Relaxed structures: Fm-3m Cu(111) on Fd-3m Si(110)

15 cells of Cu(111) on 4 of Si(110), with [10-1] along [1-10]; the film is strained by +1.4% and −0.6% in the plane and −0.1% along its normal. The learned potential PET-MAD placed the film on the substrate, for up to three pairs of terminations. DFT then relaxed up to 6 Å on each side of the interface, with the rest of the substrate held and the rest of the film rigid, and the same atoms of each slab alone.

The interface (Cu90H8Si96), relaxed in r2SCAN+rVV10:
194
Lattice="-7.6806 0 0 -3.8403 -10.862 0 0 0 48" pbc="T T F"
H -7.673 -8.639 6.801
H -3.832 -8.639 6.801
H -9.589 -6.282 6.801
H -5.749 -6.282 6.801
H -7.673 -3.208 6.801
H -3.832 -3.208 6.801
H -5.749 -0.851 6.801
H -1.909 -0.851 6.801
Si -9.593 -10.842 8.017
Si -5.753 -10.842 8.017
Si -7.672 -9.507 8.018
Si -3.832 -9.507 8.018
Si -5.753 -5.411 8.017
Si -1.913 -5.411 8.017
Si -7.672 -4.076 8.018
Si -3.832 -4.076 8.018
Si -7.675 -8.139 9.917
Si -3.834 -8.139 9.917
Si -9.594 -6.785 9.916
Si -5.754 -6.785 9.916
Si -7.675 -2.708 9.917
Si -3.835 -2.708 9.917
Si -5.754 -1.354 9.916
Si -1.913 -1.354 9.916
Si -9.598 -10.858 11.831
Si -5.758 -10.858 11.831
Si -7.677 -9.503 11.83
Si -3.836 -9.503 11.83
Si -9.598 -5.427 11.831
Si -5.758 -5.427 11.831
Si -7.677 -4.072 11.83
Si -3.836 -4.072 11.83
Si -7.681 -8.146 13.745
Si -3.84 -8.146 13.745
Si -9.601 -6.789 13.745
Si -5.76 -6.789 13.745
Si -7.681 -2.716 13.745
Si -3.84 -2.716 13.745
Si -5.76 -1.358 13.745
Si -1.92 -1.358 13.745
Si -7.681 -9.504 15.665
Si -3.84 -9.504 15.665
Si -5.76 -5.431 15.665
Si -1.92 -5.431 15.665
Si -7.681 -4.073 15.665
Si -3.84 -4.073 15.665
Si -5.76 0 15.665
Si -1.92 0 15.665
Si -7.681 -8.146 17.585
Si -3.84 -8.146 17.585
Si -9.601 -6.789 17.585
Si -5.76 -6.789 17.585
Si -7.681 -2.716 17.585
Si -3.84 -2.716 17.585
Si -5.76 -1.358 17.585
Si -1.92 -1.358 17.585
Si -7.681 -9.504 19.505
Si -3.84 -9.504 19.505
Si -5.76 -5.431 19.505
Si -1.92 -5.431 19.505
Si -7.681 -4.073 19.505
Si -3.84 -4.073 19.505
Si -5.76 0 19.505
Si -1.92 0 19.505
Si -7.681 -8.146 21.425
Si -3.84 -8.146 21.425
Si -9.601 -6.789 21.425
Si -5.76 -6.789 21.425
Si -7.681 -2.716 21.425
Si -3.84 -2.716 21.425
Si -5.76 -1.358 21.425
Si -1.92 -1.358 21.425
Si -7.681 -9.504 23.345
Si -3.84 -9.504 23.345
Si -5.76 -5.431 23.345
Si -1.92 -5.431 23.345
Si -7.681 -4.073 23.345
Si -3.84 -4.073 23.345
Si -5.76 0 23.345
Si -1.92 0 23.345
Si -5.745 -6.837 25.22
Si -7.7 -2.669 25.22
Si -7.668 -8.171 25.269
Si -3.837 -8.189 25.302
Si -9.6 -6.816 25.268
Si -3.847 -2.691 25.269
Si -5.778 -1.335 25.267
Si -1.929 -1.318 25.301
Si -9.59 -5.404 27.147
Si -5.784 -5.433 27.067
Si -7.665 -4.078 27.063
Si -3.859 -4.105 27.146
Si -9.63 -10.803 27.167
Si -7.659 -9.565 27.17
Si -3.876 -9.447 27.317
Si -1.891 -0.059 27.316
Si -6.018 -6.622 29.045
Si -7.433 -2.889 29.039
Si -7.776 -8.23 29.069
Si -9.572 -6.643 29.119
Si -3.879 -2.86 29.114
Si -5.679 -1.275 29.065
Si -3.965 -7.93 29.181
Si -1.804 -1.575 29.178
Cu -6.732 -4.749 30.701
Cu -9.305 -4.825 30.917
Cu -4.149 -4.684 30.909
Cu -9.248 -9.095 30.968
Cu -5.494 -2.62 31.046
Cu -4.204 -0.416 30.965
Cu -6.743 -9.117 31.051
Cu -4.144 -9.14 31.141
Cu -7.961 -6.879 31.053
Cu -6.711 -0.394 31.053
Cu -1.627 -0.375 31.146
Cu -5.396 -6.878 31.204
Cu -2.907 -6.926 31.178
Cu -8.069 -2.601 31.191
Cu -2.871 -2.571 31.173
Cu -9.284 -10.579 33.097
Cu -6.759 -10.589 33.117
Cu -4.152 -10.608 33.144
Cu -10.536 -8.435 33.14
Cu -8.008 -8.403 33.095
Cu -5.451 -8.438 33.141
Cu -9.263 -6.241 33.124
Cu -6.724 -6.229 33.129
Cu -7.993 -4.111 33.07
Cu -5.448 -4.096 33.059
Cu -2.87 -4.1 33.084
Cu -6.717 -1.904 33.144
Cu -4.195 -1.894 33.136
Cu -4.148 -6.23 33.176
Cu -1.611 -1.906 33.187
Cu -4.169 -3.41 35.149
Cu -10.57 -9.919 35.175
Cu -8.016 -9.905 35.162
Cu -5.457 -9.933 35.17
Cu -4.17 -7.757 35.177
Cu -9.284 -7.737 35.175
Cu -6.736 -7.749 35.169
Cu -8.009 -5.57 35.171
Cu -5.455 -5.572 35.176
Cu -2.876 -5.57 35.18
Cu -6.732 -3.412 35.151
Cu -1.604 -3.416 35.167
Cu -8.011 -1.239 35.189
Cu -5.454 -1.219 35.178
Cu -2.897 -1.23 35.182
Cu -9.288 -9.246 37.217
Cu -6.728 -9.246 37.217
Cu -4.167 -9.246 37.217
Cu -8.008 -7.073 37.217
Cu -5.447 -7.073 37.217
Cu -2.887 -7.073 37.217
Cu -9.288 -4.901 37.217
Cu -6.728 -4.901 37.217
Cu -4.167 -4.901 37.217
Cu -8.008 -2.729 37.217
Cu -5.447 -2.729 37.217
Cu -2.887 -2.729 37.217
Cu -6.728 -0.556 37.217
Cu -4.167 -0.556 37.217
Cu -1.607 -0.556 37.217
Cu -9.292 -10.713 39.244
Cu -6.731 -10.713 39.244
Cu -4.171 -10.713 39.244
Cu -10.572 -8.54 39.244
Cu -8.011 -8.54 39.244
Cu -5.451 -8.54 39.244
Cu -9.292 -6.368 39.244
Cu -6.731 -6.368 39.244
Cu -4.171 -6.368 39.244
Cu -8.011 -4.195 39.244
Cu -5.451 -4.195 39.244
Cu -2.891 -4.195 39.244
Cu -6.731 -2.023 39.244
Cu -4.171 -2.023 39.244
Cu -1.611 -2.023 39.244
Cu -10.57 -10.002 41.265
Cu -8.01 -10.002 41.265
Cu -5.45 -10.002 41.265
Cu -9.29 -7.829 41.265
Cu -6.73 -7.829 41.265
Cu -4.17 -7.829 41.265
Cu -8.01 -5.657 41.265
Cu -5.45 -5.657 41.265
Cu -2.89 -5.657 41.265
Cu -6.73 -3.484 41.265
Cu -4.17 -3.484 41.265
Cu -1.61 -3.484 41.265
Cu -8.01 -1.312 41.265
Cu -5.45 -1.312 41.265
Cu -2.89 -1.312 41.265

The strained slab of Fm-3m Cu(111) alone (Cu90), relaxed in r2SCAN+rVV10:
90
Lattice="-7.6806 0 0 -3.8403 -10.862 0 0 0 24" pbc="T T F"
Cu -9.279 -9.117 6.903
Cu -6.719 -9.117 6.903
Cu -4.158 -9.117 6.902
Cu -7.998 -6.944 6.903
Cu -5.438 -6.944 6.903
Cu -2.877 -6.944 6.903
Cu -9.278 -4.771 6.903
Cu -6.718 -4.772 6.903
Cu -4.158 -4.772 6.903
Cu -7.998 -2.599 6.903
Cu -5.438 -2.6 6.902
Cu -2.878 -2.599 6.903
Cu -6.718 -0.427 6.903
Cu -4.158 -0.427 6.903
Cu -1.598 -0.427 6.903
Cu -9.284 -10.586 8.928
Cu -6.724 -10.587 8.927
Cu -4.164 -10.587 8.928
Cu -10.565 -8.414 8.928
Cu -8.004 -8.414 8.928
Cu -5.444 -8.415 8.927
Cu -9.284 -6.242 8.928
Cu -6.724 -6.242 8.928
Cu -4.164 -6.242 8.928
Cu -8.004 -4.069 8.928
Cu -5.444 -4.069 8.927
Cu -2.883 -4.069 8.928
Cu -6.724 -1.896 8.928
Cu -4.164 -1.897 8.928
Cu -1.604 -1.897 8.928
Cu -10.572 -9.895 10.973
Cu -8.012 -9.895 10.973
Cu -5.452 -9.895 10.973
Cu -9.292 -7.723 10.973
Cu -6.731 -7.723 10.973
Cu -4.172 -7.723 10.973
Cu -8.011 -5.551 10.973
Cu -2.891 -5.551 10.973
Cu -5.452 -5.55 10.973
Cu -6.732 -3.378 10.973
Cu -4.171 -3.378 10.973
Cu -1.611 -3.378 10.973
Cu -8.012 -1.206 10.973
Cu -5.452 -1.206 10.973
Cu -2.892 -1.206 10.973
Cu -9.291 -9.2 13.013
Cu -6.731 -9.2 13.013
Cu -4.171 -9.2 13.013
Cu -8.011 -7.028 13.013
Cu -5.451 -7.028 13.013
Cu -2.891 -7.028 13.013
Cu -9.291 -4.856 13.013
Cu -6.731 -4.856 13.013
Cu -4.171 -4.856 13.013
Cu -8.011 -2.683 13.013
Cu -5.451 -2.683 13.013
Cu -2.891 -2.683 13.013
Cu -6.731 -0.511 13.013
Cu -4.171 -0.511 13.013
Cu -1.611 -0.511 13.013
Cu -9.295 -10.667 15.04
Cu -6.735 -10.667 15.04
Cu -4.175 -10.667 15.04
Cu -10.575 -8.495 15.04
Cu -8.015 -8.495 15.04
Cu -5.455 -8.495 15.04
Cu -9.295 -6.322 15.04
Cu -6.735 -6.322 15.04
Cu -4.175 -6.322 15.04
Cu -8.015 -4.15 15.04
Cu -5.455 -4.15 15.04
Cu -2.895 -4.15 15.04
Cu -6.735 -1.978 15.04
Cu -4.175 -1.978 15.04
Cu -1.615 -1.978 15.04
Cu -10.574 -9.956 17.061
Cu -8.014 -9.956 17.061
Cu -5.454 -9.956 17.061
Cu -9.294 -7.784 17.061
Cu -6.734 -7.784 17.061
Cu -4.174 -7.784 17.061
Cu -8.014 -5.611 17.061
Cu -5.454 -5.611 17.061
Cu -2.894 -5.611 17.061
Cu -6.734 -3.439 17.061
Cu -4.174 -3.439 17.061
Cu -1.613 -3.439 17.061
Cu -8.014 -1.267 17.061
Cu -5.454 -1.267 17.061
Cu -2.894 -1.267 17.061
